Relaxed crystal structures

NaCaOF (P4/mmm), relaxed in r2SCAN:
{"group": "P4/mmm", "cell": {"a": 3.321, "c": 4.767}, "sites": [["Na", "1a", 0, 0, 0], ["Ca", "1d", 0.5, 0.5, 0.5], ["O", "1b", 0, 0, 0.5], ["F", "1c", 0.5, 0.5, 0]]}

LiMgOF (P4/mmm), relaxed in r2SCAN:
{"group": "P4/mmm", "cell": {"a": 2.904, "c": 4.163}, "sites": [["Li", "1a", 0, 0, 0], ["Mg", "1d", 0.5, 0.5, 0.5], ["O", "1b", 0, 0, 0.5], ["F", "1c", 0.5, 0.5, 0]]}

NaLiF2 (P4/mmm), relaxed in r2SCAN:
{"group": "P4/mmm", "cell": {"a": 3.086, "c": 4.358}, "sites": [["Li", "1a", 0, 0, 0], ["Na", "1d", 0.5, 0.5, 0.5], ["F", "1b", 0, 0, 0.5], ["F", "1c", 0.5, 0.5, 0]]}

LiMgOF (P4/mmm), relaxed in r2SCAN:
{"group": "P4/mmm", "cell": {"a": 3.071, "c": 3.856}, "sites": [["Li", "1a", 0, 0, 0], ["Mg", "1d", 0.5, 0.5, 0.5], ["F", "1b", 0, 0, 0.5], ["O", "1c", 0.5, 0.5, 0]]}

NaCaOF (P4/mmm), relaxed in r2SCAN:
{"group": "P4/mmm", "cell": {"a": 3.464, "c": 4.459}, "sites": [["Na", "1a", 0, 0, 0], ["Ca", "1d", 0.5, 0.5, 0.5], ["F", "1b", 0, 0, 0.5], ["O", "1c", 0.5, 0.5, 0]]}

LiMgOF (P4/mmm), relaxed in HSEsol:
{"group": "P4/mmm", "cell": {"a": 2.885, "c": 4.13}, "sites": [["Li", "1a", 0, 0, 0], ["Mg", "1d", 0.5, 0.5, 0.5], ["O", "1b", 0, 0, 0.5], ["F", "1c", 0.5, 0.5, 0]]}

LiMgOF (P4/nmm), relaxed in r2SCAN:
{"group": "P4/nmm", "origin": 2, "cell": {"a": 2.924, "c": 8.194}, "sites": [["Mg", "2c", 0.25, 0.25, 0.1277], ["F", "2c", 0.25, 0.25, 0.3826], ["Li", "2c", 0.25, 0.25, 0.6237], ["O", "2c", 0.25, 0.25, 0.8689]]}

LiMgOF (P-6m2), relaxed in r2SCAN:
{"group": "P-6m2", "cell": {"a": 3.396, "c": 4.149}, "sites": [["Mg", "1c", "1/3", "2/3", 0], ["O", "1e", "2/3", "1/3", 0], ["F", "1d", "1/3", "2/3", 0.5], ["Li", "1f", "2/3", "1/3", 0.5]]}

LiMgOF (P4/nmm), relaxed in r2SCAN:
{"group": "P4/nmm", "origin": 2, "cell": {"a": 2.93, "c": 16.327}, "sites": [["Li", "2c", 0.25, 0.25, 0.0592], ["Li", "2c", 0.25, 0.25, 0.8189], ["Mg", "2c", 0.25, 0.25, 0.306], ["Mg", "2c", 0.25, 0.25, 0.5651], ["O", "2c", 0.25, 0.25, 0.4352], ["O", "2c", 0.25, 0.25, 0.6956], ["F", "2c", 0.25, 0.25, 0.1784], ["F", "2c", 0.25, 0.25, 0.9401]]}
